Relaxed structures from a DFT study of these cases:
- the reaction [C2H2O2]H* + RuO4 → [C2H2O2]ORuO2(OH)* at a full inhibitor layer of acetic acid (bound by AcOH + NH2* → C2H3O2* + NH3; 4.3 per nm²), less one molecule per cell, on amorphous Si3N4 with 4.3 NH2 and 4.3 NH per nm²
- RuO4 adsorbed on a full inhibitor layer of acetic acid (bound by AcOH + NH2* → C2H3O2* + NH3; 4.3 per nm²), less one molecule per cell, on amorphous Si3N4 with 4.3 NH2 and 4.3 NH per nm²
- the reaction RuO4 → RuO4* (in which the surface's Si-N bond parts) at a full inhibitor layer of acetic acid (bound by AcOH + NH2* → C2H3O2* + NH3; 4.3 per nm²), less one molecule per cell, on amorphous Si3N4 with 4.3 NH2 and 4.3 NH per nm²
- the reaction RuO4 → RuO4* (in which the surface's Si-N bond parts) at a full inhibitor layer of acetic acid (bound by AcOH + NH2* → C2H3O2* + NH3; 4.3 per nm²) on amorphous Si3N4 with 4.3 NH2 and 4.3 NH per nm²
- the reaction [C2H2O2]H* + RuO4 → [C2H2O2]ORuO2(OH)* at a full inhibitor layer of acetic acid (bound by AcOH + NH2* → C2H3O2* + NH3; 4.3 per nm²) on amorphous Si3N4 with 4.3 NH2 and 4.3 NH per nm²
- RuO4 adsorbed on a full inhibitor layer of acetic acid (bound by AcOH + NH2* → C2H3O2* + NH3; 4.3 per nm²) on amorphous Si3N4 with 4.3 NH2 and 4.3 NH per nm²

They can include metastable forms and reference structures, such as a clean host or a free molecule. Learned potentials proposed many of the starting structures, and made any amorphous part.

A slab (C10H33N41O14RuSi31), relaxed in r2SCAN+rVV10 with the first 39 atoms held:
130
Lattice="10.7284 0 0 0.5929 10.8538 0 0 0 25" pbc="T T F"
H 2.188 4.547 6
H 5.754 2.33 6.18
H 10.494 4.261 6.169
H 3.997 7.335 6.398
H 6.981 8.052 6.418
H 3.483 2.948 6.589
H 6.258 10.457 6.727
H 5.228 4.859 6.786
Si 1.007 4.577 6.898
H 1.956 8.568 7.009
H 10.335 1.802 7.179
N 3.734 6.919 7.282
Si 5.192 1.868 7.478
N 3.711 2.662 7.536
N 8.811 6.255 7.483
H 2.967 10.382 7.474
N 5.474 0.144 7.553
H 8.732 0.884 7.606
H 11.187 8.916 7.608
N 0.959 6.191 7.706
Si 7.428 7.49 7.714
N 8.138 0.096 7.828
Si 4.791 5.75 7.882
Si 2.231 7.385 7.867
N 10.335 8.554 8.019
N 1.193 3.546 8.275
Si 10.277 6.88 8.401
N 3.258 10.443 8.433
Si 10.619 2.415 8.501
N 6.178 6.616 8.522
Si 6.697 0.455 8.707
N 6.376 2.136 8.839
Si 2.889 3.427 8.774
Si 9.291 9.658 8.783
Si 8.696 4.95 8.914
N 7.897 8.588 8.904
N 9.094 3.269 8.985
N 3.942 4.813 9.137
N 2.371 7.853 9.543
Si 2.26 0.793 9.618
N 0.537 1.14 9.57
Si 3.481 9.26 9.635
Si 7.489 3.038 9.839
N 9.797 5.963 9.789
N 7.269 4.746 9.879
N 3.082 2.262 9.988
N 4.978 8.633 10.007
Si 6.633 8.926 10.029
Si 6.422 6.203 10.214
N 7.112 10.531 10.342
N 9.649 10.498 10.313
Si 3.936 5.088 10.832
N 3.41 10.556 10.813
Si 10.515 0.264 10.902
Si 1.971 7.063 11.103
N 7.035 7.602 11.089
N 5.013 6.291 11.239
N 2.302 5.335 11.273
N 7.765 2.498 11.474
Si 10.029 5.744 11.452
Si 8.431 10.292 11.513
Si 3.671 2.454 11.603
N 4.664 3.797 11.637
Si 4.715 7.947 11.633
N 0.953 9.695 11.646
N 10.511 4.104 11.813
N 0.387 7.043 11.751
N 3.041 7.999 12.132
N 4.75 1.258 12.152
N 10.461 1.368 12.272
Si 9.412 2.764 12.27
Si 1.44 4.229 12.323
Si 4.375 10.716 12.267
Si 10.66 8.549 12.449
N 8.983 8.825 12.372
Si 6.444 1.711 12.514
N 2.217 2.696 12.543
N 8.695 5.99 12.493
Si 7.939 7.487 12.508
H 4.912 4.098 12.577
N 5.238 9.284 12.614
Si 2.155 9.365 12.843
N 7.331 0.312 12.857
Si 1.273 1.398 13.191
H 8.582 5.378 13.295
N 2.93 10.85 13.314
H 5.853 9.274 13.413
H 7.64 0.089 13.794
O 9.048 3.215 13.822
O 6.248 2.678 13.866
O 1.326 4.912 13.871
O 7.015 7.647 13.892
N 0.913 8.747 13.892
O 3.536 5.186 14.159
H 1.084 7.958 14.501
C 2.404 5.26 14.588
O 0.752 1.733 14.713
C 6.56 6.74 14.795
O 7.003 5.624 14.874
O 5.396 0.939 15.02
C 5.681 2.112 14.976
H 4.593 7.447 15.027
C 8.957 2.7 15.068
O 9.682 7.017 15.189
O 8.566 1.586 15.303
O 8.887 9.645 15.487
C 5.483 7.323 15.649
H 4.872 3.926 15.698
C 1.455 1.69 15.882
H 10.375 4.063 15.854
H 8.702 4.564 16.037
C 2.059 5.733 15.966
H 1.05 6.14 16.007
H 5.777 8.309 16.012
C 5.472 3.096 16.072
C 9.373 3.704 16.095
O 2.284 2.518 16.151
H 1.813 10.477 16.212
H 2.79 6.458 16.314
Ru 9.388 8.262 16.299
H 6.433 3.513 16.372
H 5.262 6.653 16.474
H 2.101 4.859 16.621
C 1.012 0.557 16.742
H 10.656 0.603 16.86
H 4.977 2.608 16.906
H 9.343 3.264 17.088
O 10.795 8.568 17.178
O 8.162 7.757 17.342
H 1.518 0.573 17.703

A slab (C10H33N41O14RuSi31), relaxed in r2SCAN+rVV10 with the first 39 atoms held:
130
Lattice="10.7284 0 0 0.5929 10.8538 0 0 0 25" pbc="T T F"
H 2.188 4.547 6
H 5.754 2.33 6.18
H 10.494 4.261 6.169
H 3.997 7.335 6.398
H 6.981 8.052 6.418
H 3.483 2.948 6.589
H 6.258 10.457 6.727
H 5.228 4.859 6.786
Si 1.007 4.577 6.898
H 1.956 8.568 7.009
H 10.335 1.802 7.179
N 3.734 6.919 7.282
Si 5.192 1.868 7.478
N 3.711 2.662 7.536
N 8.811 6.255 7.483
H 2.967 10.382 7.474
N 5.474 0.144 7.553
H 8.732 0.884 7.606
H 11.187 8.916 7.608
N 0.959 6.191 7.706
Si 7.428 7.49 7.714
N 8.138 0.096 7.828
Si 4.791 5.75 7.882
Si 2.231 7.385 7.867
N 10.335 8.554 8.019
N 1.193 3.546 8.275
Si 10.277 6.88 8.401
N 3.258 10.443 8.433
Si 10.619 2.415 8.501
N 6.178 6.616 8.522
Si 6.697 0.455 8.707
N 6.376 2.136 8.839
Si 2.889 3.427 8.774
Si 9.291 9.658 8.783
Si 8.696 4.95 8.914
N 7.897 8.588 8.904
N 9.094 3.269 8.985
N 3.942 4.813 9.137
N 2.371 7.853 9.543
Si 2.26 0.793 9.618
N 0.537 1.142 9.571
Si 3.481 9.26 9.635
Si 7.489 3.038 9.839
N 9.798 5.961 9.789
N 7.269 4.746 9.879
N 3.082 2.262 9.988
N 4.978 8.633 10.007
Si 6.632 8.926 10.028
Si 6.421 6.203 10.214
N 7.11 10.531 10.342
N 9.647 10.501 10.313
Si 3.937 5.088 10.832
N 3.41 10.555 10.813
Si 10.514 0.266 10.902
Si 1.972 7.063 11.102
N 7.034 7.601 11.089
N 5.013 6.291 11.239
N 2.303 5.335 11.272
N 7.766 2.498 11.475
Si 10.029 5.744 11.453
Si 8.429 10.292 11.512
Si 3.671 2.455 11.602
N 4.667 3.795 11.633
Si 4.714 7.946 11.633
N 0.954 9.696 11.642
N 0.387 7.044 11.748
N 10.513 4.107 11.823
N 3.04 7.999 12.133
N 4.749 1.258 12.152
N 10.461 1.367 12.275
Si 9.413 2.764 12.274
Si 1.444 4.233 12.329
Si 4.375 10.716 12.267
Si 10.659 8.55 12.442
N 8.982 8.826 12.368
Si 6.443 1.711 12.513
N 2.218 2.698 12.543
N 8.696 5.991 12.495
Si 7.939 7.487 12.507
H 4.909 4.098 12.576
N 5.236 9.283 12.616
Si 2.153 9.366 12.842
N 7.325 0.309 12.857
Si 1.274 1.4 13.191
H 8.587 5.383 13.3
N 2.929 10.851 13.314
H 5.861 9.277 13.408
H 7.649 0.098 13.792
O 9.046 3.205 13.828
O 6.25 2.677 13.866
O 1.345 4.925 13.876
O 7.015 7.643 13.892
N 0.908 8.746 13.887
O 3.562 5.153 14.14
H 1.074 7.947 14.485
C 2.436 5.253 14.58
O 0.762 1.744 14.715
C 6.572 6.738 14.801
O 7.03 5.628 14.891
O 5.373 0.951 15.022
C 5.673 2.12 14.975
H 4.622 7.508 15.024
C 8.952 2.673 15.068
O 9.739 6.978 15.211
O 8.568 1.555 15.287
O 8.868 9.584 15.477
H 4.908 3.957 15.686
C 5.493 7.317 15.656
C 1.495 1.797 15.865
H 10.372 4.007 15.886
C 2.133 5.795 15.945
H 8.706 4.54 16.039
H 2.371 6.862 15.968
O 2.259 2.699 16.087
C 5.477 3.11 16.069
C 9.359 3.667 16.107
H 5.817 8.275 16.068
H 1.09 5.656 16.217
Ru 9.442 8.238 16.303
H 2.024 10.584 16.271
H 6.447 3.498 16.383
H 5.229 6.622 16.447
H 2.779 5.299 16.667
C 1.167 0.663 16.775
H 0.086 0.631 16.93
H 4.958 2.637 16.897
H 9.305 3.223 17.098
O 10.861 8.612 17.136
O 8.262 7.717 17.391
H 1.698 0.754 17.718

A slab (C10H33N41O14RuSi31), relaxed in r2SCAN+rVV10 with the first 39 atoms held:
130
Lattice="10.7284 0 0 0.5929 10.8538 0 0 0 25" pbc="T T F"
H 2.188 4.547 6
H 5.754 2.33 6.18
H 10.494 4.261 6.169
H 3.997 7.335 6.398
H 6.981 8.052 6.418
H 3.483 2.948 6.589
H 6.258 10.457 6.727
H 5.228 4.859 6.786
Si 1.007 4.577 6.898
H 1.956 8.568 7.009
H 10.335 1.802 7.179
N 3.734 6.919 7.282
Si 5.192 1.868 7.478
N 3.711 2.662 7.536
N 8.811 6.255 7.483
H 2.967 10.382 7.474
N 5.474 0.144 7.553
H 8.732 0.884 7.606
H 11.187 8.916 7.608
N 0.959 6.191 7.706
Si 7.428 7.49 7.714
N 8.138 0.096 7.828
Si 4.791 5.75 7.882
Si 2.231 7.385 7.867
N 10.335 8.554 8.019
N 1.193 3.546 8.275
Si 10.277 6.88 8.401
N 3.258 10.443 8.433
Si 10.619 2.415 8.501
N 6.178 6.616 8.522
Si 6.697 0.455 8.707
N 6.376 2.136 8.839
Si 2.889 3.427 8.774
Si 9.291 9.658 8.783
Si 8.696 4.95 8.914
N 7.897 8.588 8.904
N 9.094 3.269 8.985
N 3.942 4.813 9.137
N 2.371 7.853 9.543
Si 2.26 0.795 9.618
N 0.536 1.144 9.578
Si 3.484 9.26 9.635
Si 7.492 3.038 9.836
N 9.798 5.961 9.788
N 7.268 4.743 9.877
N 3.08 2.265 9.992
N 4.978 8.632 10.022
Si 6.634 8.917 10.033
Si 6.418 6.199 10.213
N 7.105 10.529 10.337
N 9.644 10.509 10.317
Si 3.93 5.094 10.829
N 3.419 10.56 10.807
Si 10.517 0.262 10.909
Si 1.964 7.072 11.107
N 7.051 7.583 11.078
N 5.009 6.292 11.236
N 2.299 5.34 11.277
Si 10.032 5.749 11.448
N 7.773 2.501 11.476
Si 8.421 10.297 11.51
Si 3.667 2.459 11.607
N 4.658 3.803 11.639
Si 4.701 7.941 11.643
N 0.958 9.686 11.63
N 10.513 4.105 11.815
N 11.108 7.054 11.752
N 3.032 7.997 12.146
N 4.749 1.268 12.166
N 10.472 1.364 12.295
Si 9.423 2.764 12.274
Si 1.441 4.234 12.33
Si 4.384 10.712 12.253
Si 10.641 8.565 12.447
N 8.963 8.836 12.375
Si 6.447 1.721 12.503
N 8.701 5.985 12.5
Si 7.934 7.483 12.504
N 2.221 2.702 12.557
H 4.898 4.114 12.577
N 5.264 9.284 12.601
N 7.332 0.33 12.851
Si 2.141 9.364 12.853
Si 1.286 1.392 13.207
N 2.941 10.843 13.304
H 8.769 5.471 13.371
H 5.713 9.209 13.502
H 7.552 0.019 13.787
O 6.277 2.722 13.848
O 9.082 3.219 13.846
O 6.923 7.511 13.846
O 1.304 4.954 13.857
N 0.868 8.801 13.888
O 3.503 5.201 14.227
C 2.351 5.355 14.584
H 0.948 8.125 14.632
O 0.861 1.791 14.748
C 5.7 2.225 14.975
C 8.976 2.618 15.044
O 5.364 1.067 15.075
C 7.236 7.102 15.092
O 8.671 1.455 15.171
O 8.343 6.721 15.395
O 8.063 9.829 15.525
H 5.243 6.575 15.585
H 4.752 3.967 15.684
H 3.042 0.279 15.929
C 1.643 1.843 15.868
C 1.966 6.01 15.875
H 0.897 6.209 15.926
C 5.52 3.268 16.026
H 8.793 4.516 16.018
H 2.543 6.927 16.003
C 6.056 7.174 16.006
H 5.706 8.208 16.057
C 9.28 3.552 16.166
H 10.358 3.74 16.156
H 6.442 3.834 16.161
H 1.968 10.591 16.16
C 2.088 0.522 16.404
O 1.9 2.906 16.369
H 2.232 5.328 16.683
H 5.213 2.804 16.959
H 6.324 6.824 16.998
Ru 8.636 10.286 17.047
H 8.997 3.104 17.115
O 10.314 10.412 17.07
H 2.24 0.606 17.478
O 7.319 0.854 17.588
O 8.197 9.059 18.114

A slab (C10H33N41O10Si31), relaxed in r2SCAN+rVV10 with the first 39 atoms held:
125
Lattice="10.7284 0 0 0.5929 10.8538 0 0 0 25" pbc="T T F"
H 2.188 4.547 6
H 5.754 2.33 6.18
H 10.494 4.261 6.169
H 3.997 7.335 6.398
H 6.981 8.052 6.418
H 3.483 2.948 6.589
H 6.258 10.457 6.727
H 5.228 4.859 6.786
Si 1.007 4.577 6.898
H 1.956 8.568 7.009
H 10.335 1.802 7.179
N 3.734 6.919 7.282
Si 5.192 1.868 7.478
N 3.711 2.662 7.536
N 8.811 6.255 7.483
H 2.967 10.382 7.474
N 5.474 0.144 7.553
H 8.732 0.884 7.606
H 11.187 8.916 7.608
N 0.959 6.191 7.706
Si 7.428 7.49 7.714
N 8.138 0.096 7.828
Si 4.791 5.75 7.882
Si 2.231 7.385 7.867
N 10.335 8.554 8.019
N 1.193 3.546 8.275
Si 10.277 6.88 8.401
N 3.258 10.443 8.433
Si 10.619 2.415 8.501
N 6.178 6.616 8.522
Si 6.697 0.455 8.707
N 6.376 2.136 8.839
Si 2.889 3.427 8.774
Si 9.291 9.658 8.783
Si 8.696 4.95 8.914
N 7.897 8.588 8.904
N 9.094 3.269 8.985
N 3.942 4.813 9.137
N 2.371 7.853 9.543
Si 2.26 0.793 9.617
N 0.537 1.143 9.575
Si 3.485 9.259 9.635
Si 7.493 3.037 9.837
N 9.797 5.961 9.789
N 7.269 4.743 9.878
N 3.08 2.264 9.989
N 4.978 8.629 10.018
Si 6.634 8.917 10.034
Si 6.419 6.199 10.213
N 7.105 10.528 10.345
N 9.642 10.508 10.317
Si 3.932 5.092 10.829
N 3.418 10.558 10.807
Si 10.515 0.26 10.904
Si 1.967 7.068 11.104
N 7.05 7.585 11.081
N 5.011 6.29 11.238
N 2.3 5.336 11.274
Si 10.031 5.747 11.449
N 7.775 2.501 11.474
Si 8.421 10.295 11.517
Si 3.668 2.457 11.602
N 4.66 3.799 11.634
Si 4.704 7.94 11.641
N 0.962 9.685 11.625
N 0.384 7.048 11.749
N 10.512 4.103 11.815
N 3.034 7.994 12.141
N 4.75 1.264 12.157
N 10.467 1.359 12.29
Si 9.42 2.763 12.275
Si 1.44 4.231 12.325
Si 4.382 10.712 12.254
Si 10.651 8.561 12.439
N 8.975 8.833 12.369
Si 6.444 1.717 12.498
N 2.22 2.699 12.55
N 8.703 5.986 12.506
Si 7.942 7.485 12.501
H 4.912 4.107 12.57
N 5.253 9.283 12.601
Si 2.146 9.362 12.847
N 7.298 0.303 12.866
Si 1.283 1.391 13.197
N 2.94 10.843 13.305
H 8.765 5.473 13.378
H 5.782 9.234 13.459
H 7.752 0.213 13.769
O 6.283 2.727 13.829
O 9.078 3.186 13.849
O 6.941 7.551 13.847
O 1.303 4.945 13.856
N 0.877 8.792 13.881
O 3.5 5.242 14.198
C 2.35 5.36 14.573
H 0.969 8.103 14.612
O 0.851 1.775 14.739
C 5.673 2.279 14.964
O 5.275 1.146 15.087
C 8.983 2.577 15.055
C 7.144 7.032 15.076
O 8.615 1.439 15.202
O 8.186 6.519 15.407
H 5.089 6.675 15.435
H 4.834 4.095 15.621
C 1.642 1.799 15.852
C 1.966 5.981 15.882
H 0.9 6.197 15.934
C 5.927 7.175 15.931
H 2.791 0.061 16.049
C 5.553 3.357 15.988
H 10.424 3.767 16.032
H 2.558 6.883 16.044
H 5.671 8.233 16.022
H 6.508 3.866 16.118
H 8.809 4.434 16.096
C 9.373 3.503 16.16
O 2.07 2.841 16.273
H 1.648 10.631 16.252
C 1.869 0.462 16.48
H 2.215 5.266 16.667
H 5.201 2.939 16.926
H 6.102 6.747 16.914
H 9.221 3.018 17.122
H 2.009 0.583 17.552

A slab (C10H33N41O10Si31), relaxed in r2SCAN+rVV10 with the first 39 atoms held:
125
Lattice="10.7284 0 0 0.5929 10.8538 0 0 0 25" pbc="T T F"
H 2.188 4.547 6
H 5.754 2.33 6.18
H 10.494 4.261 6.169
H 3.997 7.335 6.398
H 6.981 8.052 6.418
H 3.483 2.948 6.589
H 6.258 10.457 6.727
H 5.228 4.859 6.786
Si 1.007 4.577 6.898
H 1.956 8.568 7.009
H 10.335 1.802 7.179
N 3.734 6.919 7.282
Si 5.192 1.868 7.478
N 3.711 2.662 7.536
N 8.811 6.255 7.483
H 2.967 10.382 7.474
N 5.474 0.144 7.553
H 8.732 0.884 7.606
H 11.187 8.916 7.608
N 0.959 6.191 7.706
Si 7.428 7.49 7.714
N 8.138 0.096 7.828
Si 4.791 5.75 7.882
Si 2.231 7.385 7.867
N 10.335 8.554 8.019
N 1.193 3.546 8.275
Si 10.277 6.88 8.401
N 3.258 10.443 8.433
Si 10.619 2.415 8.501
N 6.178 6.616 8.522
Si 6.697 0.455 8.707
N 6.376 2.136 8.839
Si 2.889 3.427 8.774
Si 9.291 9.658 8.783
Si 8.696 4.95 8.914
N 7.897 8.588 8.904
N 9.094 3.269 8.985
N 3.942 4.813 9.137
N 2.371 7.853 9.543
Si 2.261 0.793 9.617
N 0.538 1.143 9.572
Si 3.485 9.26 9.635
Si 7.493 3.037 9.838
N 9.795 5.962 9.79
N 7.269 4.744 9.88
N 3.082 2.263 9.989
N 4.979 8.629 10.012
Si 6.634 8.92 10.032
Si 6.419 6.2 10.213
N 7.105 10.53 10.344
N 9.643 10.509 10.314
Si 3.932 5.091 10.83
N 3.418 10.559 10.81
Si 10.515 0.261 10.9
Si 1.968 7.066 11.102
N 7.044 7.589 11.084
N 5.011 6.289 11.239
N 2.299 5.335 11.273
N 7.774 2.501 11.475
Si 10.028 5.747 11.452
Si 8.423 10.297 11.514
Si 3.669 2.456 11.603
N 4.661 3.798 11.632
Si 4.707 7.942 11.637
N 0.962 9.687 11.625
N 0.385 7.046 11.749
N 10.507 4.104 11.818
N 3.036 7.997 12.136
N 4.749 1.264 12.162
N 10.466 1.36 12.28
Si 9.417 2.761 12.275
Si 1.437 4.23 12.322
Si 4.381 10.712 12.26
Si 10.653 8.56 12.435
N 8.978 8.834 12.362
Si 6.444 1.718 12.503
N 2.217 2.698 12.545
N 8.707 5.995 12.515
Si 7.943 7.49 12.502
H 4.922 4.102 12.567
N 5.25 9.282 12.604
Si 2.147 9.362 12.844
N 7.301 0.304 12.863
Si 1.281 1.391 13.189
N 2.938 10.843 13.31
H 8.704 5.456 13.374
H 5.799 9.239 13.448
H 7.735 0.2 13.773
O 6.28 2.733 13.827
O 9.08 3.167 13.853
O 1.304 4.926 13.864
O 6.982 7.604 13.87
N 0.882 8.783 13.879
O 3.503 5.251 14.173
C 2.361 5.327 14.577
H 0.989 8.077 14.593
O 0.812 1.73 14.73
C 5.702 2.259 14.972
C 6.956 6.901 15.019
O 5.358 1.11 15.094
C 9.013 2.558 15.06
O 8.604 1.435 15.22
O 7.799 6.087 15.313
H 4.866 7.104 15.262
H 4.83 4.06 15.629
C 1.597 1.749 15.847
H 10.459 3.855 15.905
C 1.989 5.867 15.925
C 5.771 7.266 15.852
C 5.555 3.33 15.998
H 0.943 6.166 15.97
O 2.301 2.689 16.105
H 6.501 3.856 16.13
H 5.82 8.327 16.106
H 2.424 10.538 16.113
C 9.472 3.464 16.155
H 8.803 4.322 16.221
H 2.646 6.694 16.189
H 2.149 5.062 16.646
C 1.419 0.524 16.677
H 0.354 0.322 16.805
H 5.744 6.663 16.755
H 5.202 2.899 16.93
H 9.495 2.924 17.098
H 1.927 0.625 17.631

A slab (C10H33N41O10Si31), relaxed in r2SCAN+rVV10 with the first 39 atoms held:
125
Lattice="10.7284 0 0 0.5929 10.8538 0 0 0 25" pbc="T T F"
H 2.188 4.547 6
H 5.754 2.33 6.18
H 10.494 4.261 6.169
H 3.997 7.335 6.398
H 6.981 8.052 6.418
H 3.483 2.948 6.589
H 6.258 10.457 6.727
H 5.228 4.859 6.786
Si 1.007 4.577 6.898
H 1.956 8.568 7.009
H 10.335 1.802 7.179
N 3.734 6.919 7.282
Si 5.192 1.868 7.478
N 3.711 2.662 7.536
N 8.811 6.255 7.483
H 2.967 10.382 7.474
N 5.474 0.144 7.553
H 8.732 0.884 7.606
H 11.187 8.916 7.608
N 0.959 6.191 7.706
Si 7.428 7.49 7.714
N 8.138 0.096 7.828
Si 4.791 5.75 7.882
Si 2.231 7.385 7.867
N 10.335 8.554 8.019
N 1.193 3.546 8.275
Si 10.277 6.88 8.401
N 3.258 10.443 8.433
Si 10.619 2.415 8.501
N 6.178 6.616 8.522
Si 6.697 0.455 8.707
N 6.376 2.136 8.839
Si 2.889 3.427 8.774
Si 9.291 9.658 8.783
Si 8.696 4.95 8.914
N 7.897 8.588 8.904
N 9.094 3.269 8.985
N 3.942 4.813 9.137
N 2.371 7.853 9.543
Si 2.261 0.793 9.617
N 0.538 1.145 9.575
Si 3.484 9.259 9.635
Si 7.493 3.037 9.84
N 9.796 5.962 9.79
N 7.269 4.744 9.88
N 3.081 2.264 9.989
N 4.978 8.627 10.012
Si 6.632 8.919 10.031
Si 6.418 6.2 10.214
N 7.104 10.529 10.342
N 9.642 10.514 10.315
Si 3.931 5.091 10.83
N 3.42 10.559 10.807
Si 10.516 0.263 10.903
Si 1.97 7.067 11.102
N 7.04 7.591 11.087
N 5.01 6.288 11.239
N 2.299 5.335 11.273
N 7.775 2.505 11.48
Si 10.031 5.747 11.452
Si 8.42 10.298 11.512
Si 3.668 2.456 11.602
N 4.66 3.798 11.634
Si 4.71 7.941 11.639
N 0.964 9.687 11.619
N 0.387 7.048 11.747
N 10.509 4.104 11.821
N 3.037 7.997 12.137
N 4.749 1.264 12.155
N 10.468 1.359 12.289
Si 9.42 2.763 12.28
Si 1.44 4.232 12.326
Si 4.382 10.712 12.255
Si 10.653 8.562 12.431
N 8.978 8.834 12.355
Si 6.442 1.716 12.5
N 8.709 5.996 12.512
Si 7.945 7.491 12.502
N 2.22 2.701 12.55
H 4.908 4.104 12.572
N 5.246 9.282 12.607
Si 2.147 9.364 12.843
N 7.287 0.296 12.864
Si 1.285 1.392 13.197
N 2.938 10.844 13.303
H 8.716 5.464 13.377
H 5.83 9.254 13.428
H 7.77 0.236 13.756
O 6.281 2.72 13.835
O 9.085 3.167 13.861
O 1.303 4.945 13.859
O 6.981 7.597 13.869
N 0.876 8.791 13.876
O 3.501 5.246 14.178
C 2.355 5.36 14.566
H 0.975 8.094 14.598
O 0.857 1.769 14.742
C 5.66 2.267 14.964
C 9.002 2.523 15.049
C 6.977 6.899 15.023
O 5.266 1.132 15.078
O 8.631 1.381 15.165
O 7.843 6.111 15.318
H 4.894 6.858 15.307
H 4.826 4.088 15.615
C 1.669 1.82 15.84
C 5.774 7.218 15.848
C 1.986 5.983 15.879
C 5.527 3.339 15.991
H 10.408 3.78 16.01
H 0.919 6.18 15.952
H 2.562 6.897 16.024
H 5.678 8.298 15.97
H 3.261 10.846 15.984
H 6.483 3.84 16.141
O 2.138 2.864 16.208
C 9.397 3.409 16.183
H 8.743 4.281 16.214
H 1.556 10.743 16.425
C 1.859 0.502 16.514
H 2.266 5.279 16.664
H 5.838 6.727 16.815
H 5.149 2.917 16.917
H 9.348 2.856 17.117
H 2.151 0.652 17.55

A slab (C10H33N41O14RuSi31), relaxed in r2SCAN+rVV10 with the first 39 atoms held:
130
Lattice="10.7284 0 0 0.5929 10.8538 0 0 0 25" pbc="T T F"
H 2.188 4.547 6
H 5.754 2.33 6.18
H 10.494 4.261 6.169
H 3.997 7.335 6.398
H 6.981 8.052 6.418
H 3.483 2.948 6.589
H 6.258 10.457 6.727
H 5.228 4.859 6.786
Si 1.007 4.577 6.898
H 1.956 8.568 7.009
H 10.335 1.802 7.179
N 3.734 6.919 7.282
Si 5.192 1.868 7.478
N 3.711 2.662 7.536
N 8.811 6.255 7.483
H 2.967 10.382 7.474
N 5.474 0.144 7.553
H 8.732 0.884 7.606
H 11.187 8.916 7.608
N 0.959 6.191 7.706
Si 7.428 7.49 7.714
N 8.138 0.096 7.828
Si 4.791 5.75 7.882
Si 2.231 7.385 7.867
N 10.335 8.554 8.019
N 1.193 3.546 8.275
Si 10.277 6.88 8.401
N 3.258 10.443 8.433
Si 10.619 2.415 8.501
N 6.178 6.616 8.522
Si 6.697 0.455 8.707
N 6.376 2.136 8.839
Si 2.889 3.427 8.774
Si 9.291 9.658 8.783
Si 8.696 4.95 8.914
N 7.897 8.588 8.904
N 9.094 3.269 8.985
N 3.942 4.813 9.137
N 2.371 7.853 9.543
Si 2.264 0.796 9.617
N 0.542 1.149 9.578
Si 3.484 9.26 9.633
Si 7.493 3.036 9.835
N 9.796 5.96 9.791
N 7.269 4.742 9.882
N 3.085 2.265 9.99
N 4.978 8.63 10.014
Si 6.634 8.919 10.034
Si 6.415 6.196 10.213
N 7.107 10.53 10.334
N 9.646 10.528 10.311
Si 3.927 5.091 10.829
N 3.425 10.56 10.805
Si 10.523 0.265 10.906
Si 1.963 7.069 11.105
N 7.042 7.583 11.087
N 5.005 6.292 11.234
N 2.295 5.337 11.273
N 7.779 2.491 11.473
Si 10.032 5.749 11.453
Si 8.426 10.316 11.506
Si 3.668 2.459 11.605
N 4.66 3.802 11.635
Si 4.694 7.941 11.633
N 0.969 9.684 11.608
N 11.108 7.054 11.747
N 10.509 4.104 11.824
N 3.03 7.997 12.143
N 4.751 1.268 12.166
N 10.475 1.361 12.299
Si 9.426 2.755 12.266
Si 1.442 4.235 12.336
N 8.976 8.846 12.342
Si 4.384 10.714 12.252
Si 10.649 8.572 12.431
Si 6.447 1.721 12.505
N 8.704 5.999 12.512
Si 7.948 7.5 12.495
N 2.221 2.701 12.553
H 4.887 4.115 12.577
N 5.262 9.282 12.59
Si 2.141 9.369 12.847
N 7.343 0.34 12.861
Si 1.291 1.395 13.217
N 2.942 10.844 13.301
H 8.743 5.471 13.376
H 5.722 9.194 13.482
O 6.279 2.755 13.828
O 9.062 3.225 13.842
H 8.023 10.791 13.789
O 1.313 4.959 13.857
O 7.063 7.655 13.919
N 0.863 8.818 13.87
O 3.524 5.137 14.19
C 2.388 5.341 14.565
O 0.853 1.829 14.743
H 0.919 8.196 14.661
C 5.666 2.282 14.943
O 5.328 1.124 15.042
C 8.94 2.677 15.041
C 7.619 7.773 15.142
O 8.682 1.486 15.163
O 8.522 7.076 15.537
H 5.571 4.319 15.623
H 6.094 9.273 15.574
O 7.99 10.016 15.596
C 2.044 6.03 15.848
H 3.325 0.748 15.909
C 1.586 1.942 15.894
H 8.621 4.573 15.942
H 0.987 6.281 15.907
C 7.088 8.963 15.914
C 5.495 3.308 16.013
H 2.668 6.917 15.959
H 2.417 10.672 16.033
C 9.146 3.641 16.149
H 10.217 3.87 16.175
C 2.323 0.729 16.349
O 1.584 2.993 16.483
H 4.53 3.16 16.498
O 10.786 10.703 16.577
H 2.28 5.348 16.666
Ru 8.545 0.019 16.846
H 6.268 3.131 16.767
H 7.039 8.746 16.982
H 8.841 3.213 17.1
H 2.419 0.772 17.432
O 7.66 1.183 17.692
H 8.853 8.659 17.704
O 9.013 9.499 18.156
